Relaxed structures from a DFT study of Hf on Si's site at the double Shockley stacking fault (6,2) on (0001) in SiC (P63mc); 4H polytype

They can include metastable forms, forms that only their symmetry keeps from distorting, and reference structures, such as a clean host or a free molecule. Many lattices were held, and may come from another functional. Learned potentials proposed many of the starting structures, and made any amorphous part.

A periodic cell with the fault and a point defect at one site (144 C, 1 Hf and 143 Si atoms), relaxed in r2SCAN:
288
Lattice="9.2277 -5.3276 0 0 10.6552 0 -1.538 0.8879 30.1994" pbc="T T T"
Si 4.615 -2.665 0.013
Si 7.69 -2.665 0.015
Si 3.076 -0.001 0.013
Si 6.152 -0.001 0.013
Si 1.538 2.663 0.013
Si 4.614 2.664 0.013
Si 7.689 2.663 0.015
Si 0 5.327 0.015
Si 3.076 5.327 0.015
Si 6.152 5.327 0.015
Si 1.538 7.99 0.013
Si 0 10.654 0.013
C 4.615 -2.665 1.898
C 7.691 -2.665 1.899
C 0.001 -0.001 1.898
C 3.077 -0.001 1.898
C 6.153 -0.001 1.898
C 1.539 2.663 1.898
C 4.615 2.663 1.898
C 7.691 2.663 1.899
C 0.001 5.327 1.899
C 3.077 5.327 1.899
C 6.153 5.327 1.899
C 1.539 7.99 1.898
Si 7.691 -4.441 2.529
Si 3.077 -1.777 2.528
Si 6.153 -1.777 2.529
Si 1.539 0.887 2.528
Si 4.615 0.887 2.528
Si 7.691 0.887 2.529
Si 0.001 3.551 2.529
Si 3.077 3.551 2.529
Si 6.153 3.551 2.529
Si 1.539 6.214 2.529
Si 4.615 6.215 2.529
Si 0.001 8.878 2.529
C 7.691 -4.441 4.419
C 3.077 -1.777 4.419
C 6.153 -1.777 4.419
C 1.539 0.887 4.419
C 4.615 0.887 4.419
C 7.691 0.887 4.419
C 0.001 3.551 4.419
C 3.077 3.551 4.419
C 6.153 3.551 4.419
C 1.539 6.215 4.419
C 4.615 6.215 4.419
C 0.001 8.878 4.419
Si 4.615 -2.665 5.042
Si 7.691 -2.665 5.042
Si 0.001 -0.001 5.042
Si 3.077 -0.001 5.042
Si 6.153 -0.001 5.042
Si 1.539 2.663 5.042
Si 4.615 2.663 5.042
Si 7.691 2.663 5.042
Si 0.001 5.327 5.043
Si 3.077 5.327 5.042
Si 6.153 5.327 5.043
Si 1.539 7.991 5.042
C 4.615 -2.664 6.927
C 7.69 -2.664 6.927
C 0.001 0 6.926
C 3.077 0 6.926
C 6.153 0 6.927
C 1.539 2.664 6.926
C 4.615 2.664 6.927
C 7.691 2.664 6.927
C 0.001 5.327 6.927
C 3.077 5.327 6.927
C 6.152 5.327 6.927
C 1.539 7.991 6.927
Si 6.152 -3.552 7.557
Si 1.539 -0.888 7.557
Si 4.615 -0.888 7.557
Si 7.69 -0.888 7.557
Si 0.001 1.776 7.557
Si 3.077 1.776 7.556
Si 6.153 1.776 7.557
Si 1.539 4.44 7.557
Si 4.614 4.44 7.557
Si 7.691 4.439 7.557
Si 0.001 7.103 7.557
Si 3.077 7.103 7.557
C 6.152 -3.552 9.448
C 1.539 -0.887 9.447
C 4.614 -0.888 9.448
C 7.69 -0.888 9.448
C 0.001 1.776 9.447
C 3.076 1.776 9.447
C 6.152 1.776 9.448
C 1.538 4.44 9.448
C 4.614 4.44 9.448
C 7.69 4.44 9.448
C 0.001 7.104 9.448
C 3.076 7.104 9.448
Si 4.615 -2.664 10.072
Si 7.691 -2.664 10.071
Si 0.001 0 10.071
Si 3.076 0 10.071
Si 6.153 0 10.072
Si 1.539 2.664 10.071
Si 4.614 2.663 10.07
Si 7.69 2.664 10.072
Si 0 5.328 10.072
Si 3.077 5.328 10.072
Si 6.152 5.328 10.072
Si 1.539 7.992 10.07
C 4.615 -2.664 11.958
C 7.692 -2.665 11.955
C 0.001 0 11.957
C 3.076 0.001 11.957
C 6.153 0 11.958
C 1.539 2.664 11.957
C 4.613 2.663 11.954
C 7.69 2.664 11.958
C 0.001 5.328 11.958
C 3.077 5.328 11.958
C 6.152 5.327 11.958
C 1.539 7.993 11.954
Si 7.691 -4.44 12.582
Si 3.076 -1.775 12.582
Si 6.156 -1.778 12.581
Si 1.539 0.888 12.583
Si 4.614 0.888 12.582
Si 7.69 0.888 12.585
Si 6.15 3.55 12.58
Si 0.001 3.551 12.582
Si 3.077 3.552 12.582
Si 1.539 6.219 12.581
Si 4.615 6.216 12.585
Si 0.001 8.88 12.582
C 7.691 -4.441 14.468
C 3.078 -1.775 14.468
C 6.16 -1.78 14.464
C 1.539 0.888 14.471
C 4.615 0.886 14.468
C 7.691 0.888 14.473
C 6.146 3.547 14.464
C 0.003 3.552 14.468
C 3.076 3.553 14.468
C 1.539 6.224 14.464
C 4.615 6.215 14.473
C 0 8.88 14.468
Si 6.155 -3.554 15.097
Si 1.539 -0.888 15.095
Si 4.624 -0.893 15.084
Si 7.693 -0.89 15.097
Si 0.001 1.776 15.095
Si 3.077 1.776 15.095
Si 6.15 1.774 15.097
Si 4.612 4.438 15.097
Si 7.681 4.434 15.083
Si 1.539 4.451 15.084
Si 0 7.107 15.097
Si 3.077 7.107 15.097
C 1.539 -0.887 16.985
C 4.636 -0.9 16.958
C 7.697 -0.89 16.986
C 0.002 1.775 16.985
C 3.076 1.775 16.985
C 6.148 1.771 16.986
C 4.608 4.438 16.986
C 7.67 4.427 16.958
C 1.539 4.464 16.958
C -0.001 7.11 16.986
C 3.078 7.11 16.986
C 6.157 7.099 16.986
Si 4.623 -2.667 17.612
Si 7.693 -2.666 17.615
Si 3.106 -0.017 17.584
Si 6.16 -0.006 17.612
Si 1.539 2.698 17.583
Si 4.612 2.662 17.615
Si 7.682 2.66 17.612
Si 0.001 5.337 17.612
Si 3.076 5.337 17.612
Si 6.145 5.322 17.612
Si 1.539 7.995 17.615
Si -0.029 10.638 17.584
C 3.239 -0.094 19.435
C 1.538 2.853 19.435
C -0.163 10.561 19.435
C 7.695 -2.667 19.506
C 6.182 -0.009 19.505
C 7.667 2.643 19.504
C 4.609 2.661 19.506
C 6.121 5.319 19.504
C -0.008 5.359 19.504
C 3.083 5.358 19.504
C 1.538 7.998 19.506
C 4.637 7.97 19.505
Si 6.159 -1.78 20.134
Hf 1.538 0.888 20.142
Si 4.655 0.877 20.128
Si 7.689 0.888 20.134
Si 6.145 3.548 20.134
Si -0.012 3.593 20.128
Si 3.087 3.593 20.127
Si 1.537 6.223 20.134
Si 4.613 6.216 20.134
Si 7.648 6.205 20.127
Si -0.03 8.849 20.127
Si 3.106 8.849 20.127
C 7.689 -4.44 22.024
C 3.076 -1.775 22.024
C 6.152 -1.776 22.025
C 4.613 0.888 22.024
C 7.689 0.888 22.024
C 0 3.552 22.024
C 3.075 3.552 22.024
C 6.151 3.552 22.025
C 1.537 6.216 22.025
C 4.613 6.216 22.024
C -0.001 8.88 22.024
C 1.537 0.888 22.236
Si 4.614 -0.888 22.66
Si 7.688 -0.886 22.659
Si -0.016 1.785 22.702
Si 3.091 1.785 22.702
Si 6.153 1.776 22.659
Si 1.537 4.44 22.66
Si 4.614 4.442 22.659
Si 7.689 4.439 22.66
Si -0.002 7.102 22.659
Si 3.076 7.102 22.659
Si 6.149 7.103 22.659
Si 1.537 9.75 22.702
C 4.611 -0.887 24.556
C 7.688 -0.887 24.553
C -0.017 1.785 24.585
C 3.092 1.785 24.585
C 6.154 1.776 24.553
C 1.537 4.437 24.556
C 4.615 4.441 24.553
C 7.691 4.441 24.555
C -0.001 7.101 24.553
C 3.076 7.101 24.553
C 6.149 7.104 24.553
C 1.538 9.748 24.585
Si 6.151 -1.776 25.178
Si 1.538 0.888 25.179
Si 4.621 0.889 25.19
Si 7.69 0.888 25.178
Si -0.005 3.557 25.19
Si 3.079 3.557 25.19
Si 6.152 3.552 25.178
Si 1.538 6.214 25.178
Si 4.613 6.215 25.178
Si 7.682 6.216 25.19
Si -0.003 8.873 25.19
Si 3.079 8.873 25.19
C 6.152 -1.777 27.065
C 1.538 0.887 27.067
C 4.617 0.886 27.072
C 7.69 0.887 27.065
C -0.001 3.555 27.072
C 3.076 3.555 27.072
C 6.151 3.551 27.065
C 1.538 6.216 27.065
C 4.614 6.215 27.065
C 7.686 6.213 27.072
C -0.004 8.876 27.072
C 3.079 8.876 27.072
Si 4.616 -2.665 27.7
Si 7.689 -2.664 27.699
Si 3.076 -0.001 27.699
Si 6.154 -0.002 27.7
Si 1.538 2.664 27.699
Si 4.614 2.663 27.699
Si 7.687 2.662 27.7
Si 0 5.329 27.7
Si 3.075 5.329 27.7
Si 6.15 5.326 27.7
Si 1.538 7.99 27.699
Si -0.001 10.654 27.699
C 4.615 -2.665 29.59
C 7.69 -2.665 29.59
C 0 -0.001 29.59
C 3.076 -0.001 29.59
C 6.153 -0.002 29.59
C 1.538 2.663 29.59
C 4.614 2.663 29.59
C 7.688 2.662 29.59
C 0 5.328 29.59
C 3.076 5.328 29.59
C 6.151 5.326 29.59
C 1.538 7.991 29.59

A periodic cell with the fault and a point defect at one site (144 C, 1 Hf and 143 Si atoms), relaxed in r2SCAN:
288
Lattice="9.2277 -5.3276 0 0 10.6552 0 -1.538 0.8879 30.1994" pbc="T T T"
Si 4.624 -2.668 -0.002
Si 7.694 -2.666 0.002
Si 6.161 -0.006 -0.002
Si 4.613 2.662 0.003
Si 7.682 2.66 -0.002
Si 0.002 5.337 -0.002
Si 3.076 5.337 -0.001
Si 6.145 5.322 -0.002
Si 1.539 7.994 0.002
C 3.244 -0.096 1.822
C 1.539 2.855 1.822
C 9.063 5.232 1.822
C 7.699 -2.668 1.893
C 6.186 -0.01 1.889
C 7.667 2.641 1.889
C 4.608 2.66 1.893
C 6.121 5.318 1.889
C -0.006 5.36 1.889
C 3.085 5.36 1.889
C 1.54 8 1.893
C 4.64 7.968 1.889
Si 6.162 -1.781 2.524
Hf 1.54 0.888 2.526
Si 4.658 0.872 2.518
Si 7.691 0.888 2.525
Si 6.145 3.547 2.524
Si -0.006 3.596 2.518
Si 3.085 3.596 2.518
Si 1.539 6.225 2.524
Si 4.615 6.215 2.525
Si 7.649 6.2 2.518
Si -0.033 8.851 2.518
Si 3.112 8.85 2.518
C 3.082 -1.775 4.421
C 6.155 -1.777 4.419
C 4.617 0.884 4.421
C 7.691 0.888 4.421
C 0.004 3.555 4.421
C 3.075 3.555 4.421
C 6.152 3.551 4.42
C 1.539 6.218 4.42
C 4.615 6.216 4.421
C 7.69 6.212 4.421
C -0.003 8.88 4.421
C 1.539 0.888 4.614
Si 4.619 -2.665 5.049
Si 7.692 -2.664 5.044
Si 6.156 -0.002 5.049
Si 4.614 2.663 5.044
Si 7.687 2.663 5.049
Si 0.002 5.332 5.049
Si 3.076 5.332 5.049
Si 6.15 5.325 5.049
Si 1.539 7.993 5.044
Si 3.094 -0.01 5.091
Si 1.539 2.683 5.091
Si -0.015 10.646 5.091
C 4.617 -2.664 6.937
C 7.692 -2.664 6.934
C 6.154 -0.002 6.937
C 4.612 2.663 6.934
C 7.687 2.664 6.937
C 0.001 5.332 6.937
C 3.075 5.332 6.937
C 6.15 5.326 6.937
C 1.538 7.994 6.933
C 3.092 -0.008 6.968
C 1.538 2.682 6.968
C -0.015 10.647 6.968
Si 6.154 -3.553 7.568
Si 1.538 -0.889 7.578
Si 4.624 -0.893 7.583
Si 7.693 -0.887 7.568
Si -0.001 1.778 7.578
Si 3.078 1.777 7.578
Si 6.15 1.774 7.567
Si 4.611 4.44 7.567
Si 7.68 4.435 7.583
Si 1.538 4.452 7.583
Si -0.001 7.107 7.567
Si 3.077 7.107 7.567
C 6.152 -3.552 9.46
C 1.537 -0.888 9.467
C 4.619 -0.89 9.47
C 7.691 -0.887 9.46
C -0.002 1.777 9.467
C 3.076 1.777 9.467
C 6.15 1.776 9.46
C 1.537 4.447 9.47
C 4.611 4.441 9.46
C 7.683 4.438 9.471
C -0.002 7.106 9.46
C 3.076 7.106 9.46
Si 4.615 -2.665 10.089
Si 7.689 -2.663 10.087
Si 3.077 0 10.089
Si 6.154 0 10.089
Si 1.537 2.667 10.089
Si 4.614 2.665 10.087
Si 7.687 2.663 10.089
Si -0.001 5.331 10.089
Si 3.076 5.331 10.089
Si 6.148 5.328 10.089
Si 1.537 7.992 10.087
Si -0.003 10.655 10.089
C 4.613 -2.664 11.974
C 7.688 -2.663 11.973
C -0.001 0.001 11.974
C 3.076 0.001 11.974
C 6.152 0.001 11.974
C 1.537 2.665 11.974
C 4.614 2.665 11.973
C 7.689 2.663 11.974
C -0.002 5.329 11.974
C 3.076 5.329 11.974
C 6.15 5.329 11.974
C 1.537 7.991 11.973
Si 7.689 -4.439 12.599
Si 3.075 -1.776 12.599
Si 6.151 -1.775 12.599
Si 1.537 0.889 12.599
Si 4.614 0.889 12.599
Si 7.689 0.889 12.601
Si -0.001 3.553 12.599
Si 3.076 3.553 12.599
Si 6.151 3.553 12.599
Si 1.537 6.216 12.599
Si 4.613 6.216 12.601
Si -0.001 8.88 12.599
C 7.689 -4.439 14.484
C 3.075 -1.776 14.484
C 6.151 -1.775 14.485
C 1.537 0.889 14.484
C 4.613 0.889 14.484
C 7.689 0.889 14.486
C -0.001 3.552 14.484
C 3.075 3.552 14.484
C 6.151 3.552 14.485
C 1.537 6.216 14.485
C 4.613 6.216 14.486
C -0.001 8.88 14.484
Si 6.151 -3.551 15.11
Si 1.537 -0.887 15.11
Si 4.613 -0.887 15.11
Si 7.689 -0.887 15.11
Si -0.001 1.777 15.11
Si 3.075 1.777 15.11
Si 6.151 1.777 15.11
Si 1.537 4.44 15.11
Si 4.613 4.44 15.11
Si 7.689 4.44 15.11
Si -0.001 7.104 15.11
Si 3.075 7.104 15.11
C 6.151 -3.551 16.996
C 1.537 -0.888 16.995
C 4.613 -0.887 16.996
C 7.689 -0.888 16.996
C -0.001 1.776 16.996
C 3.075 1.776 16.996
C 6.151 1.776 16.996
C 1.537 4.44 16.996
C 4.613 4.44 16.996
C 7.689 4.44 16.996
C 0 7.104 16.996
C 3.075 7.104 16.996
Si 4.613 -2.663 17.621
Si 7.689 -2.663 17.621
Si -0.001 0 17.621
Si 3.075 0.001 17.621
Si 6.151 0 17.621
Si 1.537 2.664 17.621
Si 4.613 2.664 17.621
Si 7.689 2.664 17.621
Si -0.001 5.328 17.621
Si 3.075 5.328 17.621
Si 6.151 5.328 17.621
Si 1.537 7.992 17.621
C 4.613 -2.663 19.506
C 7.689 -2.663 19.507
C -0.001 0.001 19.507
C 3.075 0.001 19.506
C 6.151 0.001 19.507
C 1.537 2.665 19.507
C 4.613 2.665 19.507
C 7.689 2.665 19.506
C -0.001 5.328 19.506
C 3.075 5.328 19.507
C 6.151 5.329 19.506
C 1.537 7.992 19.507
Si 7.689 -4.439 20.132
Si 3.075 -1.775 20.131
Si 6.151 -1.775 20.132
Si 1.537 0.889 20.132
Si 4.613 0.889 20.131
Si 7.689 0.889 20.131
Si -0.001 3.553 20.132
Si 3.075 3.553 20.132
Si 6.151 3.553 20.131
Si 1.537 6.216 20.131
Si 4.613 6.216 20.131
Si -0.001 8.88 20.132
C 7.689 -4.439 22.017
C 3.075 -1.775 22.016
C 6.151 -1.775 22.016
C 1.537 0.889 22.017
C 4.613 0.889 22.016
C 7.689 0.889 22.016
C -0.001 3.552 22.017
C 3.075 3.553 22.016
C 6.151 3.553 22.016
C 1.537 6.216 22.016
C 4.613 6.216 22.016
C -0.001 8.88 22.017
Si 6.151 -3.551 22.647
Si 1.537 -0.887 22.647
Si 4.613 -0.887 22.646
Si 7.689 -0.887 22.647
Si -0.001 1.777 22.648
Si 3.075 1.777 22.647
Si 6.151 1.777 22.644
Si 1.537 4.44 22.647
Si 4.613 4.44 22.646
Si 7.689 4.441 22.647
Si -0.001 7.105 22.646
Si 3.075 7.104 22.644
C 6.152 -3.551 24.538
C 1.538 -0.888 24.538
C 4.614 -0.888 24.537
C 7.69 -0.887 24.538
C 0 1.776 24.539
C 3.076 1.776 24.538
C 6.152 1.776 24.533
C 1.538 4.44 24.538
C 4.613 4.44 24.537
C 7.69 4.44 24.538
C 0 7.104 24.537
C 3.076 7.104 24.532
Si 7.69 -4.44 25.162
Si 6.152 -1.776 25.162
Si 1.538 0.888 25.162
Si 4.616 0.889 25.159
Si 7.688 0.89 25.159
Si 6.151 3.55 25.159
Si 0 3.552 25.162
Si 3.076 3.552 25.162
Si 1.54 6.218 25.159
Si 4.612 6.216 25.159
Si 0 8.88 25.162
Si 3.077 8.878 25.159
C 6.153 -1.776 27.048
C 1.542 0.886 27.049
C 4.62 0.888 27.042
C 7.688 0.892 27.042
C 6.151 3.548 27.042
C 0.001 3.554 27.049
C 3.077 3.552 27.048
C 1.541 6.219 27.042
C 4.61 6.216 27.042
C 7.689 6.214 27.049
C 0.001 8.879 27.048
C 3.079 8.875 27.042
Si 4.616 -2.666 27.679
Si 7.69 -2.664 27.679
Si 0.001 -0.001 27.679
Si 3.087 -0.006 27.666
Si 6.156 0 27.679
Si 1.54 2.664 27.679
Si 4.614 2.661 27.679
Si 7.69 2.666 27.679
Si 0.001 5.339 27.666
Si 3.074 5.328 27.679
Si 6.143 5.322 27.666
Si 1.54 7.994 27.679
C 3.1 -0.013 29.546
C 6.131 5.315 29.546
C 0.002 5.353 29.546
C 7.693 -2.665 29.574
C 0.002 0.001 29.574
C 6.16 -0.002 29.573
C 1.538 2.663 29.574
C 4.611 2.658 29.573
C 7.689 2.67 29.573
C 3.07 5.326 29.573
C 1.542 7.998 29.573
C 4.62 7.986 29.573
Si 1.57 0.87 30.17
Si 0.002 3.587 30.17
Si 7.661 6.198 30.17

A periodic cell with the fault and a point defect at one site (144 C, 1 Hf and 143 Si atoms), relaxed in r2SCAN:
288
Lattice="9.2277 -5.3276 0 0 10.6552 0 -1.538 0.8879 30.1994" pbc="T T T"
Si 4.622 -2.668 0.005
Si 7.677 -2.617 0.001
Si 3.125 -0.011 0.001
Si 6.153 0 0.012
Si 7.658 2.628 0.002
Si 1.553 2.71 0.002
Si 4.609 2.66 0.005
Si 0.001 5.335 0.005
Si 3.077 5.328 0.012
Si 6.105 5.316 0.002
Si 1.573 7.956 0.001
C 4.616 -2.665 1.895
C 7.69 -2.662 1.895
C 3.08 -0.001 1.895
C 6.153 0 1.899
C 1.54 2.666 1.895
C 4.614 2.663 1.895
C 7.69 2.662 1.895
C 0.001 5.329 1.895
C 3.077 5.327 1.899
C 6.151 5.327 1.895
C 1.541 7.989 1.895
C 0.001 0 2.056
Si 3.078 -1.777 2.53
Si 6.152 -1.774 2.532
Si 4.617 0.888 2.532
Si 7.69 0.886 2.532
Si 0.001 3.553 2.53
Si 3.078 3.553 2.532
Si 6.152 3.551 2.53
Si 1.54 6.213 2.532
Si 4.613 6.216 2.532
Si 7.68 -4.434 2.558
Si 1.55 0.894 2.558
Si 0.001 8.867 2.558
C 7.677 -4.432 4.446
C 3.075 -1.775 4.424
C 6.151 -1.775 4.424
C 1.553 0.896 4.446
C 4.617 0.889 4.424
C 7.691 0.886 4.424
C 0.001 3.55 4.424
C 3.079 3.553 4.424
C 6.154 3.552 4.424
C 1.539 6.214 4.424
C 4.613 6.216 4.424
C 0.001 8.864 4.446
Si 4.614 -2.663 5.049
Si 0.001 0 5.046
Si 6.153 0 5.049
Si 4.616 2.664 5.049
Si 0.001 5.327 5.049
Si 3.077 5.328 5.049
Si 7.688 -2.659 5.057
Si 3.082 0.001 5.057
Si 1.542 2.668 5.057
Si 7.689 2.659 5.057
Si 6.147 5.328 5.057
Si 1.541 7.987 5.057
C 4.615 -2.663 6.935
C 7.69 -2.66 6.94
C 0 0.001 6.935
C 3.079 -0.001 6.94
C 6.152 0.001 6.936
C 1.538 2.668 6.94
C 4.613 2.664 6.935
C 7.687 2.663 6.94
C 0 5.329 6.935
C 3.076 5.328 6.936
C 6.149 5.327 6.94
C 1.541 7.991 6.94
Si 6.152 -3.551 7.568
Si 1.538 -0.887 7.567
Si 4.616 -0.888 7.569
Si 7.69 -0.885 7.569
Si 0 1.777 7.567
Si 3.076 1.777 7.568
Si 6.15 1.776 7.569
Si 1.538 4.442 7.569
Si 4.612 4.439 7.569
Si 7.69 4.44 7.567
Si 0 7.104 7.568
Si 3.078 7.104 7.569
C 6.152 -3.551 9.459
C 1.538 -0.887 9.459
C 4.614 -0.887 9.46
C 7.69 -0.886 9.46
C 0 1.777 9.459
C 3.075 1.777 9.459
C 6.15 1.777 9.46
C 1.537 4.442 9.46
C 4.613 4.44 9.46
C 7.689 4.441 9.459
C 0 7.105 9.459
C 3.077 7.104 9.46
Si 4.614 -2.663 10.084
Si 7.69 -2.663 10.083
Si 0 0.001 10.083
Si 3.076 0.001 10.083
Si 6.152 0.001 10.084
Si 1.538 2.665 10.083
Si 4.613 2.664 10.084
Si 7.689 2.665 10.083
Si 0 5.329 10.084
Si 3.076 5.329 10.084
Si 6.151 5.328 10.083
Si 1.538 7.992 10.083
C 4.614 -2.663 11.97
C 7.69 -2.663 11.969
C 0 0.001 11.969
C 3.076 0.001 11.969
C 6.152 0.001 11.97
C 1.538 2.665 11.969
C 4.614 2.665 11.97
C 7.69 2.665 11.969
C 0 5.329 11.97
C 3.076 5.329 11.97
C 6.152 5.329 11.969
C 1.538 7.992 11.969
Si 7.69 -4.439 12.595
Si 3.076 -1.775 12.595
Si 6.152 -1.775 12.595
Si 1.538 0.889 12.595
Si 4.614 0.889 12.595
Si 7.69 0.889 12.595
Si 0 3.553 12.595
Si 3.076 3.553 12.595
Si 6.152 3.553 12.595
Si 1.538 6.217 12.595
Si 4.614 6.216 12.595
Si 0 8.88 12.595
C 7.69 -4.439 14.482
C 3.076 -1.775 14.481
C 6.152 -1.775 14.482
C 1.538 0.889 14.481
C 4.614 0.889 14.482
C 7.69 0.889 14.482
C 0 3.553 14.482
C 3.076 3.553 14.482
C 6.152 3.553 14.481
C 1.538 6.217 14.482
C 4.614 6.216 14.482
C 0 8.88 14.481
Si 6.152 -3.551 15.107
Si 1.538 -0.887 15.107
Si 4.614 -0.887 15.107
Si 7.69 -0.887 15.107
Si 0 1.777 15.107
Si 3.076 1.777 15.107
Si 6.152 1.777 15.107
Si 1.538 4.441 15.107
Si 4.614 4.441 15.107
Si 7.69 4.441 15.107
Si 0 7.104 15.107
Si 3.076 7.105 15.107
C 6.152 -3.551 16.994
C 1.538 -0.887 16.993
C 4.614 -0.888 16.993
C 7.69 -0.888 16.993
C 0 1.776 16.994
C 3.076 1.777 16.994
C 6.152 1.776 16.993
C 1.539 4.44 16.993
C 4.615 4.44 16.993
C 7.69 4.44 16.994
C 0 7.104 16.994
C 3.076 7.104 16.993
Si 4.614 -2.663 17.619
Si 7.69 -2.663 17.619
Si 0 0.001 17.619
Si 3.076 0.001 17.618
Si 6.152 0 17.618
Si 1.538 2.664 17.619
Si 4.615 2.665 17.618
Si 7.69 2.664 17.619
Si 0 5.328 17.618
Si 3.077 5.328 17.618
Si 6.152 5.328 17.619
Si 1.538 7.992 17.618
C 4.614 -2.663 19.505
C 7.69 -2.663 19.506
C 0 0.001 19.506
C 3.075 0.001 19.504
C 6.152 0 19.504
C 1.538 2.664 19.505
C 4.615 2.665 19.504
C 7.69 2.664 19.505
C 0 5.327 19.505
C 3.077 5.329 19.504
C 6.152 5.328 19.506
C 1.537 7.992 19.504
Si 7.69 -4.439 20.131
Si 3.075 -1.775 20.129
Si 6.152 -1.776 20.131
Si 1.537 0.889 20.131
Si 4.614 0.889 20.128
Si 7.69 0.888 20.129
Si 0 3.552 20.131
Si 3.076 3.553 20.129
Si 6.152 3.553 20.131
Si 1.538 6.216 20.128
Si 4.614 6.217 20.131
Si -0.001 8.88 20.131
C 7.689 -4.439 22.018
C 3.075 -1.775 22.013
C 6.151 -1.776 22.017
C 1.537 0.889 22.017
C 4.613 0.889 22.012
C 7.689 0.888 22.013
C 0 3.552 22.017
C 3.076 3.553 22.013
C 6.152 3.553 22.017
C 1.537 6.216 22.012
C 4.614 6.217 22.017
C -0.002 8.88 22.017
Si 1.538 -0.887 22.645
Si 4.612 -0.887 22.643
Si 7.689 -0.887 22.645
Si 3.077 1.778 22.643
Si 6.152 1.775 22.643
Si 1.539 4.441 22.643
Si 4.613 4.44 22.645
Si -0.001 7.103 22.643
Si 3.074 7.106 22.643
Si 6.153 -3.552 22.65
Si -0.002 1.776 22.65
Si 7.689 4.443 22.65
C 6.153 -3.552 24.546
C 1.538 -0.887 24.536
C 4.61 -0.886 24.533
C 7.69 -0.888 24.536
C -0.002 1.776 24.546
C 3.079 1.779 24.533
C 6.153 1.772 24.533
C 1.542 4.442 24.533
C 4.614 4.44 24.536
C 7.69 4.442 24.546
C -0.001 7.1 24.533
C 3.073 7.107 24.533
Si 7.69 -4.439 25.184
Si 3.075 -1.775 25.162
Si 6.147 -1.771 25.156
Si 1.545 0.891 25.156
Si 4.614 0.888 25.159
Si 7.69 0.887 25.162
Si 6.151 3.545 25.156
Si 0.006 3.557 25.156
Si 3.078 3.553 25.162
Si 1.538 6.216 25.159
Si 4.607 6.218 25.156
Si 0.002 8.873 25.156
C 6.141 -1.765 27.035
C 1.554 0.893 27.035
C 4.615 0.888 27.044
C 6.149 3.536 27.035
C 0.013 3.563 27.035
C 1.539 6.216 27.044
C 4.6 6.22 27.035
C 0.004 8.864 27.035
C 7.69 -4.439 27.102
C 3.076 -1.775 27.05
C 7.691 0.887 27.05
C 3.077 3.552 27.05
Si 4.614 -2.664 27.679
Si 7.691 -2.611 27.661
Si 0.046 -0.026 27.661
Si 3.085 -0.001 27.684
Si 6.149 0.008 27.684
Si 1.539 2.664 27.679
Si 4.61 2.657 27.684
Si 7.691 2.664 27.679
Si 0.004 5.336 27.684
Si 3.068 5.327 27.684
Si 6.107 5.301 27.661
Si 1.544 7.985 27.684
C 7.691 -2.447 29.505
C 0.189 -0.108 29.505
C 5.965 5.219 29.505
C 4.622 -2.668 29.575
C 3.113 -0.009 29.579
C 6.142 0.035 29.579
C 4.59 2.637 29.579
C 1.532 2.66 29.575
C 7.691 2.671 29.575
C 3.041 5.319 29.579
C 0.012 5.362 29.579
C 1.564 7.964 29.579
Hf 7.691 -4.44 30.142
